Relaxed crystal structures

AgCuIn2Te2S2 (C2), relaxed in r2SCAN+rVV10:
{"group": "C2", "cell": {"a": 8.352, "b": 11.935, "c": 6.011, "beta": 134.45}, "sites": [["Ag", "2a", 0, 0, 0], ["Cu", "2b", 0, 0.3065, 0.5], ["In", "2a", 0, 0.5198, 0], ["In", "2b", 0, 0.7849, 0.5], ["Te", "4c", 0.2166, 0.1623, 0.9532], ["S", "4c", 0.232, 0.3988, 0.4804]]}

CuAuIn2Te2Se2 (C2), relaxed in r2SCAN+rVV10:
{"group": "C2", "cell": {"a": 8.596, "b": 12.202, "c": 6.081, "beta": 134.6}, "sites": [["Au", "2a", 0, 0, 0], ["Cu", "2b", 0, 0.272, 0.5], ["In", "2a", 0, 0.5011, 0], ["In", "2b", 0, 0.7644, 0.5], ["Te", "4c", 0.2238, 0.1402, 0.9598], ["Se", "4c", 0.2377, 0.379, 0.5011]]}
